Relaxed surfaces of PbSnAg4Mg2S8 (P-4)

Miller indices refer to the conventional cell with roughly a = 5.8 Å, c = 11.3 Å. A slab's termination, or an adsorbate's site, needn't be the most stable one. Unless it was free, the lattice is the bulk crystal's, which may come from another functional.

A (101) slab (8 Ag, 4 Mg, 2 Pb, 16 S and 2 Sn atoms), relaxed in r2SCAN+rVV10 with the first 12 atoms held:
32
Lattice="5.8255 0 0 0 12.6883 0 0 0 24.1147" pbc="T T F"
Ag 0 3.46 10.416
Ag 2.913 9.881 10.456
S 4.264 1.564 11.057
S 1.413 7.966 11.137
Ag 2.913 6.002 11.73
Ag 0 12.346 11.73
S 1.484 4.005 12.385
S 4.353 10.399 12.481
Mg 2.913 2.134 13.009
Mg 0 8.532 13.037
S 1.562 0.211 13.673
S 4.412 6.654 13.675
S 1.458 6.723 7.218
S 4.276 0.463 7.271
Mg 2.59 4.988 8.347
Mg 5.486 11.431 8.327
S 1.47 2.876 8.445
S 4.34 9.338 8.438
Pb 0.021 7.461 9.039
Sn 2.911 1.082 9.067
S 4.429 5.458 9.81
S 1.522 11.872 9.771
Pb 0.036 4.669 14.342
Sn 2.929 11.001 14.329
S 4.416 2.617 14.916
S 1.571 9.041 14.89
Ag 5.501 0.342 15.219
Ag 2.611 6.704 15.295
Ag 2.788 3.876 16.047
Ag 5.694 10.232 15.994
S 3.863 11.642 16.466
S 1.031 5.347 16.591

A (101) slab (8 Ag, 4 Mg, 2 Pb, 16 S and 2 Sn atoms), relaxed in r2SCAN+rVV10 with the first 12 atoms held:
32
Lattice="5.8255 0 0 0 12.6883 0 0 0 24.7704" pbc="T T F"
Ag 0 6.134 11.071
Ag 2.913 12.556 11.111
S 4.264 4.238 11.712
S 1.413 10.641 11.792
Ag 0 2.332 12.385
Ag 2.913 8.676 12.385
S 1.484 6.679 13.041
S 4.353 0.385 13.137
Mg 2.913 4.809 13.665
Mg 0 11.207 13.693
S 1.562 2.886 14.329
S 4.412 9.329 14.33
S 4.154 3.259 7.835
S 1.184 9.315 7.807
Ag 2.741 11 8.263
Mg 5.538 1.766 8.949
S 1.349 5.501 9.004
Mg 2.419 7.601 8.98
S 4.544 12.245 9.074
Sn 2.897 3.837 9.751
Pb 5.704 10.1 9.875
S 1.558 1.891 10.397
S 4.303 8.045 10.378
Sn 2.898 0.982 15.012
Pb 0.01 7.267 15.108
S 1.623 11.664 15.495
S 4.223 5.414 15.587
Ag 5.392 3.25 15.745
Ag 2.692 9.082 15.953
Ag 5.753 0.25 16.527
S 3.943 1.649 17.056
S 1.023 8.003 17.19

A (103) slab (32 Ag, 16 Mg, 8 Pb, 64 S and 8 Sn atoms), relaxed in r2SCAN+rVV10 with the first 44 atoms held:
128
Lattice="11.651 0 0 0 20.7962 0 0 0 27.0501" pbc="T T F"
S 1.484 11.394 11.521
S 7.31 11.394 11.521
S 4.353 0.992 11.629
S 10.178 0.992 11.629
Ag 0 3.055 11.946
Ag 5.825 3.055 11.946
Ag 2.913 13.453 11.946
Ag 8.738 13.453 11.946
S 4.264 5.043 12.311
S 10.089 5.043 12.311
S 1.413 15.452 12.41
S 7.239 15.452 12.41
Ag 0 7.006 12.699
Ag 5.825 7.006 12.699
Ag 2.913 17.452 12.772
Ag 8.738 17.452 12.772
S 4.341 9.019 13.053
S 10.167 9.019 13.053
S 1.473 19.518 13.094
S 7.298 19.518 13.094
Sn 2.913 0.607 13.525
Sn 8.738 0.607 13.525
Pb 0 11.005 13.525
Pb 5.825 11.005 13.525
S 1.562 2.568 13.908
S 7.387 2.568 13.908
S 4.412 13.051 13.958
S 10.238 13.051 13.958
Mg 2.913 4.566 14.289
Mg 8.738 4.566 14.289
Mg 0 14.997 14.34
Mg 5.825 14.997 14.34
S 1.484 6.499 14.679
S 7.31 6.499 14.679
S 4.353 16.893 14.787
S 10.178 16.893 14.787
Ag 2.913 8.557 15.104
Ag 8.738 8.557 15.104
Ag 0 18.955 15.104
Ag 5.825 18.955 15.104
S 4.264 0.147 15.469
S 10.089 0.147 15.469
S 1.413 10.556 15.567
S 7.239 10.556 15.567
S 1.514 12.174 7.241
S 10.22 2.036 7.392
Sn 1.881 9.816 7.784
Pb 10.618 20.343 7.778
S 5.278 1.16 8.014
S 8.277 11.187 7.96
S 7.204 15.568 8.29
S 4.265 5.496 8.416
S 1.562 16.077 8.36
S 10.175 5.912 8.467
Mg 11.278 3.758 8.598
Mg 2.558 13.879 8.551
Mg 5.52 3.447 8.775
Mg 8.419 13.5 8.775
Ag 11.417 8.127 8.89
S 6.768 0.021 9.014
S 4.07 9.821 9.029
S 9.809 10.263 9.128
S 1.269 20.41 9.092
Ag 5.258 7.64 9.289
Ag 6.042 11.387 9.305
Ag 2.458 18.27 9.324
Ag 3.137 1.339 9.375
Ag 0.225 11.76 9.373
Ag 8.659 17.076 9.369
Ag 8.853 1.428 9.451
S 1.584 3.38 9.944
S 4.494 13.477 9.912
S 7.512 3.551 10.074
S 10.421 13.751 10.065
Sn 2.853 5.405 10.369
Sn 8.754 5.591 10.379
Pb 5.696 15.689 10.391
Pb 0.056 15.92 10.356
S 1.526 7.433 10.674
S 7.343 7.519 10.677
S 4.467 17.898 10.732
S 10.3 18.03 10.774
Mg 5.857 19.949 11.129
Mg 2.929 9.438 11.166
Mg 8.721 9.483 11.179
Mg 0.136 20.028 11.176
Ag 6.087 1.867 16.042
Ag 0.197 1.995 15.958
S 4.495 3.998 16.114
S 10.295 4.096 16.107
Ag 3.223 12.357 16.059
Ag 8.966 12.377 16.097
S 1.579 14.467 16.123
S 7.499 14.59 16.115
Pb 11.603 6.178 16.71
Sn 2.892 16.415 16.698
Pb 5.934 6.052 16.757
Sn 8.792 16.597 16.753
S 1.511 18.328 16.999
S 4.409 8.003 17.05
S 10.338 8.326 17.096
S 7.468 18.584 17.076
Mg 5.637 10.045 17.54
Mg 2.742 20.36 17.475
Mg 8.979 20.534 17.597
Ag 8.457 3.787 17.717
Ag 2.827 4.62 17.672
Mg 0.221 10.203 17.652
Ag 11.325 14.325 17.708
Ag 5.797 14.977 17.708
S 0.894 1.064 18.128
S 7.477 1.556 18.091
S 10.38 12.057 18.15
S 3.765 11.483 18.277
Ag 5.371 18.119 18.349
Ag 8.313 7.866 18.446
Ag 11.078 18.354 18.539
Ag 2.376 7.873 18.564
S 10.008 16.164 18.736
S 7.234 5.665 18.81
S 4.003 16.04 18.784
S 1.163 5.764 18.881
Sn 8.051 12.288 19.039
S 11.006 20.715 19.035
Pb 5.09 1.841 19.099
S 2.235 10.249 19.093
S 4.366 20.215 19.226
S 7.321 9.977 19.264

A (110) slab (24 Ag, 12 Mg, 6 Pb, 48 S and 6 Sn atoms), relaxed in r2SCAN+rVV10 with the first 48 atoms held:
96
Lattice="11.2719 0 0 0 16.477 0 0 0 26.7777" pbc="T T F"
S 7.02 4.182 11.329
S 7.02 12.421 11.329
S 1.473 0.05 11.405
Mg 2.848 2.06 11.415
Ag 8.41 2.06 11.415
S 1.473 4.069 11.426
Ag 2.862 6.179 11.415
Mg 8.424 6.179 11.415
S 1.473 8.289 11.405
Mg 2.848 10.298 11.415
Ag 8.41 10.298 11.415
S 1.473 12.308 11.426
Ag 2.862 14.417 11.415
Mg 8.424 14.417 11.415
S 7.02 8.176 11.501
S 7.02 16.414 11.501
S 4.252 1.974 13.412
S 9.799 6.168 13.425
S 4.252 10.212 13.412
S 9.799 14.407 13.425
Ag 0 0 13.475
Sn 5.636 0 13.475
S 9.799 2.07 13.525
Pb 0 4.119 13.475
Ag 5.636 4.119 13.475
S 4.252 6.265 13.538
Ag 0 8.238 13.475
Sn 5.636 8.238 13.475
S 9.799 10.309 13.525
Pb 0 12.358 13.475
Ag 5.636 12.358 13.475
S 4.252 14.503 13.538
S 7.02 0.063 15.448
S 7.02 8.301 15.448
Ag 2.862 2.06 15.535
Mg 8.424 2.06 15.535
S 1.473 4.169 15.524
Mg 2.848 6.179 15.535
Ag 8.41 6.179 15.535
S 1.473 8.188 15.545
Ag 2.862 10.298 15.535
Mg 8.424 10.298 15.535
S 1.473 12.408 15.524
Mg 2.848 14.417 15.535
Ag 8.41 14.417 15.535
S 1.473 16.427 15.545
S 7.02 4.056 15.621
S 7.02 12.295 15.621
S 1.113 3.999 6.823
S 6.659 16.385 6.821
S 0.695 12.303 7.032
S 6.901 3.877 7.323
S 1.488 8.123 7.299
S 7.138 12.329 7.328
S 1.506 16.318 7.346
Mg 2.251 5.837 7.649
Mg 7.891 1.657 7.67
Mg 9.549 12.24 7.729
Ag 2.257 10.534 7.798
Mg 2.17 14.04 7.776
Ag 2.465 2.304 7.875
Ag 8.031 14.853 7.992
Ag 8.767 5.047 8.186
S 9.511 10.124 9.138
S 9.738 1.982 9.247
Ag 0.304 3.903 9.154
S 4.179 5.969 9.166
S 4.168 14.167 9.199
Ag 5.807 16.298 9.175
Pb 0.027 8.348 9.291
S 4.237 10.365 9.326
Sn 5.745 12.316 9.269
Pb 0.027 16.473 9.313
Sn 5.601 4.015 9.359
S 4.318 1.982 9.475
Ag 0.233 11.741 9.508
S 9.888 14.274 9.468
S 10.162 6.124 9.73
Ag 5.147 8.119 9.836
Ag 10.749 3.929 17.046
Sn 5.096 3.995 17.005
Ag 10.647 12.624 16.953
Ag 5.097 0.031 17.079
Pb 10.755 8.015 17.052
Ag 5.094 8.498 17.063
Pb 10.795 16.011 17.244
S 9.825 10.231 17.519
S 9.657 1.834 17.568
S 4.21 6.117 17.551
Sn 5.609 12.421 17.57
S 4.113 14.321 17.611
S 9.663 5.968 17.8
S 4.113 10.561 17.842
S 4.084 2.113 17.891
S 8.905 13.88 18.169
S 7.464 12.726 19.16

A (120) slab (32 Ag, 16 Mg, 8 Pb, 64 S and 8 Sn atoms), relaxed in r2SCAN+rVV10 with the first 48 atoms held:
128
Lattice="13.0262 0 0 0 22.5438 0 0 0 24.841" pbc="T T F"
S 9.725 1.473 10.493
S 3.283 9.799 10.511
S 9.725 12.745 10.493
S 3.283 21.071 10.511
Ag 1.303 0 11.118
Mg 7.816 2.848 11.118
Sn 1.303 5.636 11.118
Ag 7.816 8.41 11.118
Ag 1.303 11.272 11.118
Mg 7.816 14.12 11.118
Sn 1.303 16.908 11.118
Ag 7.816 19.682 11.118
S 5.906 1.473 11.743
S 12.349 9.799 11.725
S 5.906 12.745 11.743
S 12.349 21.071 11.725
S 12.476 4.252 11.802
S 12.476 15.523 11.802
S 5.829 7.02 11.871
S 5.829 18.292 11.871
Pb 10.421 0 12.42
Ag 3.908 2.862 12.42
Ag 10.421 5.636 12.42
Mg 3.908 8.424 12.42
Pb 10.421 11.272 12.42
Ag 3.908 14.134 12.42
Ag 10.421 16.908 12.42
Mg 3.908 19.696 12.42
S 8.365 4.252 13.039
S 1.986 7.02 12.97
S 8.365 15.523 13.039
S 1.986 18.292 12.97
S 1.91 1.473 13.098
S 8.493 9.799 13.116
S 1.91 12.745 13.098
S 8.493 21.071 13.116
Ag 6.513 0 13.723
Mg 0 2.848 13.723
Sn 6.513 5.636 13.723
Ag 0 8.41 13.723
Ag 6.513 11.272 13.723
Mg 0 14.12 13.723
Sn 6.513 16.908 13.723
Ag 0 19.682 13.723
S 11.116 1.473 14.348
S 4.533 9.799 14.33
S 11.116 12.745 14.348
S 4.533 21.071 14.33
S 4.634 17.894 7.377
S 10.548 15.56 7.53
S 11.138 4.473 7.582
S 4.238 12.49 7.847
S 11.433 20.914 7.811
S 4.343 1.37 7.908
Pb 0.842 21.819 7.923
S 5.566 7.756 8.015
S 12.637 10.659 8.008
Mg 6.566 19.042 7.953
Ag 12.33 16.925 8.22
Sn 8.891 17.237 8.242
Ag 5.636 14.343 8.299
Ag 10.438 11.272 8.741
S 6.839 9.121 8.828
Ag 3.506 19.31 8.888
Ag 9.611 22.053 8.921
Ag 3.315 7.783 9.04
S 7.251 21.11 9.027
Mg 2.65 2.469 9.147
Sn 9.601 5.295 9.067
S 0.929 6.937 9.135
Mg 2.403 13.349 9.093
S 0.48 1.531 9.199
S 7.437 4.322 9.206
S 0.171 12.391 9.154
S 0.794 18.417 9.3
S 7.292 15.631 9.367
Ag 11.502 3.104 9.622
Ag 5.343 5.781 9.641
Mg 12.224 8.617 9.61
Pb 5.267 0.014 9.733
Ag 11.367 14.592 9.69
Ag 5.081 16.985 9.724
Pb 5.337 11.134 9.769
Mg 11.661 19.632 9.827
S 10.064 7.311 10.277
S 3.019 15.386 10.328
S 9.789 18.236 10.38
S 3.301 4.375 10.471
S 4.515 15.647 14.37
S 4.797 4.114 14.513
S 11.053 6.964 14.461
S 10.778 18.583 14.563
Mg 9.18 8.36 15.013
Ag 2.734 5.713 15.117
Pb 2.549 11.286 15.108
Pb 2.479 22.406 15.072
Ag 9.475 3.32 15.151
Ag 9.34 14.376 15.219
Ag 2.473 17.053 15.2
Mg 8.618 19.889 15.231
S 0.524 4.359 15.474
S 7.022 7.145 15.541
S 7.336 12.803 15.642
S 0.379 15.594 15.635
S 7.645 1.12 15.687
Mg 5.413 2.077 15.748
Mg 5.166 13.741 15.694
S 6.887 18.209 15.706
S 0.564 9.838 15.814
Sn 11.241 16.566 15.774
Ag 4.501 19.055 15.8
Ag 11.231 10.781 15.919
Ag 4.31 8.038 15.953
S 0.977 20.393 16.013
Ag 10.404 0 16.1
Ag 2.179 3.072 16.542
Ag 8.512 5.653 16.621
Sn 11.951 5.965 16.599
S 2.25 19.028 16.826
S 8.205 21.931 16.833
Mg 1.25 7.77 16.888
Pb 6.974 10.547 16.918
S 3.472 12.642 16.933
S 3.577 1.218 16.994
S 9.409 9.642 17.029
S 10.294 4.288 17.311
S 9.704 15.745 17.259
S 3.181 6.622 17.464
